Relaxed surfaces of Rb4Y2HfZnO8 (Cmce)

Miller indices refer to the conventional cell with roughly a = 6.9 Å, b = 11.4 Å, c = 12.8 Å. A slab's termination, or an adsorbate's site, needn't be the most stable one. Unless it was free, the lattice is the bulk crystal's, which may come from another functional.

A (110) slab (4 Hf, 32 O, 16 Rb, 8 Y and 4 Zn atoms), relaxed in r2SCAN+rVV10 with the first 30 atoms held:
64
Lattice="6.6681 0 0 0 12.7892 0 0 0 28.7444" pbc="T T F"
Rb 4.961 3.197 11.911
Rb 1.588 3.288 11.935
O 1.487 7.419 11.996
O 1.553 11.664 11.956
O 5.095 11.632 12.077
Hf 0 0 12.896
Y 3.334 0 12.896
Zn 0 6.395 12.896
Y 3.334 6.395 12.896
O 1.573 1.158 13.714
O 5.115 1.125 13.835
O 5.181 5.37 13.795
Rb 5.08 9.501 13.857
Rb 1.708 9.592 13.88
O 1.792 5.237 14.075
O 6.663 11.632 14.669
Rb 3.375 3.107 14.888
Rb 0.079 3.197 14.865
O 3.34 7.52 14.909
O 3.273 11.765 14.949
O 0.213 7.552 15.031
Zn 1.787 0 15.849
Y 5.121 0 15.849
Hf 1.787 6.395 15.849
Y 5.121 6.395 15.849
O 0.3 1.025 16.748
O 3.36 5.237 16.667
O 0.234 5.269 16.788
Rb 3.494 9.592 16.833
Rb 0.198 9.683 16.81
Rb 4.419 11.978 7.233
Rb 1.626 8.95 7.518
O 2.396 11.251 8.684
O 3.322 7.316 9.067
O 6.505 7.434 9.097
O 6.138 12.156 9.088
Y 1.482 12.695 9.911
Y 1.543 6.396 10.079
Hf 4.944 6.566 10.088
Zn 5.044 0.191 10.365
Rb 3.378 9.766 10.64
Rb 6.625 9.751 10.593
O 3.335 0.961 10.796
O 6.423 5.241 10.753
O 3.379 5.323 10.943
O 6.655 1.172 11.217
O 4.897 7.648 11.728
O 3.558 1.253 17.016
O 1.8 7.566 17.527
O 5.076 11.717 17.801
O 5.12 7.355 17.949
O 2.032 11.636 17.991
Rb 5.077 3.372 18.105
Rb 1.83 3.357 18.152
Zn 3.411 6.586 18.379
Y 0.244 0.002 18.666
Hf 3.511 0.171 18.656
Y 0.305 6.3 18.833
O 1.95 1.04 19.648
O 5.133 0.922 19.677
O 2.317 5.761 19.657
O 6.059 4.856 20.061
Rb 0.161 2.556 21.227
Rb 4.036 5.583 21.512

A (001) slab (4 Hf, 32 O, 16 Rb, 8 Y and 4 Zn atoms), relaxed in r2SCAN+rVV10 with the first 24 atoms held:
64
Lattice="6.9035 0 0 0 11.4103 0 0 0 28.6892" pbc="T T F"
O 0 3.968 12.172
O 3.452 9.673 12.172
O 1.515 0.923 12.305
O 5.389 0.923 12.305
O 3.452 3.89 12.273
O 1.937 6.628 12.305
O 4.966 6.628 12.305
O 0 9.595 12.273
Rb 3.452 1.857 14.254
Rb 1.726 4.754 14.345
Rb 5.178 4.754 14.345
Rb 0 7.562 14.254
Rb 1.726 10.459 14.345
Rb 5.178 10.459 14.345
Rb 0 1.857 14.435
Rb 3.452 7.562 14.435
O 1.937 0.923 16.384
O 4.966 0.923 16.384
O 0 3.89 16.417
O 1.515 6.628 16.384
O 5.389 6.628 16.384
O 3.452 9.595 16.417
O 3.452 3.968 16.517
O 0 9.673 16.517
Rb 1.854 1.063 8.251
Rb 6.635 4.057 8.323
Rb 1.598 6.768 8.251
Rb 3.721 9.762 8.323
O 2.013 4.734 9.886
O 1.439 10.439 9.886
O 0.036 1.85 9.992
O 3.415 7.555 9.992
O 5.027 4.823 10.094
O 5.328 10.528 10.094
O 3.432 1.683 10.211
O 0.02 7.388 10.211
Y 5.141 2.817 11.115
Hf 3.396 5.696 11.103
Y 5.215 8.522 11.115
Hf 0.056 11.401 11.103
Y 1.724 2.877 11.181
Y 1.728 8.582 11.181
Zn 3.756 0.013 11.251
Zn 6.6 5.718 11.251
Zn 0.304 0.013 17.439
Zn 3.148 5.718 17.439
Y 5.176 2.877 17.508
Y 5.18 8.582 17.508
Y 1.689 2.817 17.574
Hf 6.847 5.696 17.586
Y 1.763 8.522 17.574
Hf 3.508 11.401 17.586
O 6.884 1.683 18.479
O 3.471 7.388 18.479
O 1.575 4.823 18.596
O 1.876 10.528 18.596
O 3.488 1.85 18.697
O 6.867 7.555 18.697
O 5.465 4.734 18.803
O 4.891 10.439 18.803
Rb 5.306 1.063 20.438
Rb 3.183 4.057 20.366
Rb 5.05 6.768 20.438
Rb 0.269 9.762 20.366

A (201) slab (8 Hf, 64 O, 32 Rb, 16 Y and 8 Zn atoms), relaxed in r2SCAN+rVV10 with the first 44 atoms held:
128
Lattice="11.4103 0 0 5.7052 13.2468 0 0 0 29.2301" pbc="T T F"
O 6.628 1.622 12.213
O 7.443 8.062 12.383
O 13.225 8.16 12.409
O 0.923 1.512 12.621
Rb 4.754 3.537 12.949
Rb 10.459 3.537 12.949
Rb 15.259 10.072 12.925
Rb 9.554 10.248 12.972
O 12.333 5.561 13.276
O 7.52 12.16 13.489
O 13.148 12.258 13.515
O 6.628 5.451 13.684
Hf 0 0 13.782
Zn 5.705 0 13.782
Y 2.853 6.623 13.782
Y 8.558 6.623 13.782
O 10.488 7.796 13.88
O 3.968 0.989 14.049
O 9.595 1.086 14.075
O 4.783 7.686 14.288
Rb 7.562 2.999 14.591
Rb 1.857 3.174 14.639
Rb 6.657 9.71 14.615
Rb 12.362 9.71 14.615
O 16.193 11.735 14.943
O 3.89 5.087 15.155
O 9.673 5.185 15.181
Hf 5.705 6.174 15.448
Zn 11.41 6.174 15.448
O 10.488 11.624 15.351
Y 8.558 12.797 15.448
Y 14.263 12.797 15.448
O 0.923 0.723 15.546
O 13.148 7.163 15.715
O 7.52 7.26 15.741
O 6.628 0.613 15.954
Rb 4.754 2.637 16.281
Rb 10.459 2.637 16.281
Rb 9.554 9.173 16.258
Rb 15.259 9.348 16.305
O 6.628 4.661 16.609
O 13.225 11.261 16.821
O 7.443 11.358 16.847
O 12.333 4.551 17.017
Rb 13.36 5.906 7.317
Rb 6.662 11.666 7.845
O 2.209 3.402 8.402
O 4.126 7.071 8.471
Rb 14.627 10.728 8.582
O 16.026 13.124 8.592
O 4.627 0.287 8.71
O 9.861 6.881 8.659
Y 2.845 1.48 8.942
Rb 4.948 4.358 8.895
Y 8.6 1.127 8.98
O 7.236 9.047 8.991
Rb 10.038 10.842 8.988
O 12.884 8.866 9.092
Rb 10.745 4.395 9.17
Zn 11.368 7.798 9.241
O 6.754 2.249 9.269
Hf 5.667 7.894 9.368
O 1.634 0.089 10.093
O 6.615 6.415 10.194
O 13.221 12.982 10.184
Y 8.645 7.49 10.34
Zn 11.131 0.422 10.421
Hf 5.68 0.865 10.387
O 12.324 6.314 10.413
Y 14.161 7.546 10.399
O 4.545 8.99 10.533
O 9.63 1.872 10.668
O 3.918 2.001 10.775
O 10.457 8.594 11.018
Rb 7.603 4.044 11.122
Rb 1.988 3.994 11.153
Rb 6.675 10.69 11.194
Rb 12.385 10.617 11.269
O 10.447 12.601 11.558
O 9.601 5.987 11.823
O 3.989 6.188 11.836
O 16.2 12.553 12.015
Y 2.847 0.451 12.128
Y 8.5 0.427 12.166
Hf 11.394 7.043 12.181
Zn 5.777 6.903 12.397
Zn 5.756 12.471 16.773
Y 8.541 5.708 17.098
Y 2.805 5.755 17.065
Hf 11.407 12.369 17.055
O 4.789 6.871 17.224
O 3.927 0.191 17.417
O 15.413 13.223 17.397
O 10.446 6.806 17.649
Rb 1.91 2.162 18.04
Rb 6.622 8.762 18.015
Rb 12.357 8.775 17.971
Rb 7.706 2.173 18.126
O 10.476 10.805 18.213
O 9.61 4.198 18.512
O 3.911 4.257 18.492
O 4.643 10.554 18.561
Hf 11.381 5.299 18.824
Zn 5.458 5.807 18.845
Y 14.176 11.813 18.834
Y 8.696 11.962 18.929
O 12.348 13.033 18.857
O 7.386 6.141 19.073
O 13.216 6.42 19.085
O 6.747 13.171 19.091
Hf 5.713 11.684 19.761
Rb 5.014 1.697 20.044
O 12.426 3.919 19.969
Rb 9.159 8.439 20.016
Zn 11.437 11.442 19.999
O 7.236 10.514 20.142
Y 2.936 4.954 20.202
O 12.986 10.366 20.168
Y 8.524 4.807 20.342
Rb 10.632 1.887 20.35
O 10.384 6.004 20.53
O 4.599 6.21 20.607
O 9.975 12.42 20.618
Rb 4.163 8.799 20.723
O 15.536 12.373 20.702
O 7.901 2.874 20.827
Rb 12.25 7.877 21.369
Rb 7.654 0.33 21.857

A (001) slab (8 Hf, 64 O, 32 Rb, 16 Y and 8 Zn atoms), relaxed in r2SCAN+rVV10 with the first 72 atoms held:
128
Lattice="6.9035 0 0 0 11.4103 0 0 0 41.4784" pbc="T T F"
Rb 3.452 1.857 14.254
Rb 1.726 4.754 14.345
Rb 5.178 4.754 14.345
Rb 0 7.562 14.254
Rb 1.726 10.459 14.345
Rb 5.178 10.459 14.345
Rb 0 1.857 14.435
Rb 3.452 7.562 14.435
O 1.937 0.923 16.384
O 4.966 0.923 16.384
O 0 3.89 16.417
O 1.515 6.628 16.384
O 5.389 6.628 16.384
O 3.452 9.595 16.417
O 3.452 3.968 16.517
O 0 9.673 16.517
Zn 0 0 17.542
Hf 3.452 0 17.542
Y 1.726 2.853 17.542
Y 5.178 2.853 17.542
Hf 0 5.705 17.542
Zn 3.452 5.705 17.542
Y 1.726 8.558 17.542
Y 5.178 8.558 17.542
O 0 1.738 18.566
O 3.452 7.443 18.566
O 3.452 1.815 18.667
O 1.515 4.783 18.699
O 5.389 4.783 18.699
O 0 7.52 18.667
O 1.937 10.488 18.699
O 4.966 10.488 18.699
Rb 3.452 3.849 20.648
Rb 0 9.554 20.648
Rb 1.726 0.951 20.739
Rb 5.178 0.951 20.739
Rb 1.726 6.657 20.739
Rb 5.178 6.657 20.739
Rb 0 3.849 20.83
Rb 3.452 9.554 20.83
O 0 1.815 22.811
O 1.937 4.783 22.779
O 4.966 4.783 22.779
O 3.452 7.52 22.811
O 1.515 10.488 22.779
O 5.389 10.488 22.779
O 3.452 1.738 22.912
O 0 7.443 22.912
Hf 0 0 23.936
Zn 3.452 0 23.936
Y 1.726 2.853 23.936
Y 5.178 2.853 23.936
Zn 0 5.705 23.936
Hf 3.452 5.705 23.936
Y 1.726 8.558 23.936
Y 5.178 8.558 23.936
O 0 3.968 24.961
O 3.452 9.673 24.961
O 1.515 0.923 25.094
O 5.389 0.923 25.094
O 3.452 3.89 25.062
O 1.937 6.628 25.094
O 4.966 6.628 25.094
O 0 9.595 25.062
Rb 3.452 1.857 27.043
Rb 0 7.562 27.043
Rb 1.726 4.754 27.134
Rb 5.178 4.754 27.134
Rb 1.726 10.459 27.134
Rb 5.178 10.459 27.134
Rb 0 1.857 27.225
Rb 3.452 7.562 27.225
Rb 1.87 1.045 8.257
Rb 6.639 4.019 8.3
Rb 1.581 6.75 8.257
Rb 3.717 9.724 8.3
O 1.99 4.725 9.895
O 1.462 10.43 9.895
O 0.018 1.842 9.973
O 3.434 7.547 9.973
O 5.037 4.79 10.074
O 5.319 10.495 10.074
O 3.399 1.65 10.244
O 0.053 7.355 10.244
Y 5.12 2.79 11.111
Hf 3.403 5.681 11.094
Y 5.235 8.495 11.111
Hf 0.049 11.387 11.094
Y 1.695 2.867 11.189
Zn 6.571 5.667 11.239
Y 1.756 8.572 11.189
Zn 3.785 11.372 11.239
O 6.864 3.927 12.208
O 3.491 9.632 12.208
O 1.402 0.938 12.327
O 5.369 0.889 12.291
O 3.431 3.892 12.25
O 2.05 6.643 12.327
O 4.987 6.594 12.291
O 0.021 9.597 12.25
O 1.917 0.889 29.187
O 4.854 0.938 29.151
O 6.883 3.892 29.228
O 1.535 6.594 29.187
O 5.502 6.643 29.151
O 3.472 9.597 29.228
O 3.412 3.927 29.271
O 0.039 9.632 29.271
Zn 3.119 5.667 30.239
Zn 0.333 11.372 30.239
Y 5.147 2.867 30.29
Y 5.208 8.572 30.29
Y 1.669 2.79 30.367
Hf 6.855 5.681 30.384
Y 1.783 8.495 30.367
Hf 3.501 11.387 30.384
O 6.851 1.65 31.234
O 3.505 7.355 31.234
O 1.585 4.79 31.404
O 1.867 10.495 31.404
O 3.47 1.842 31.505
O 6.885 7.547 31.505
O 5.442 4.725 31.584
O 4.914 10.43 31.584
Rb 5.322 1.045 33.221
Rb 3.187 4.019 33.179
Rb 5.033 6.75 33.221
Rb 0.265 9.724 33.179
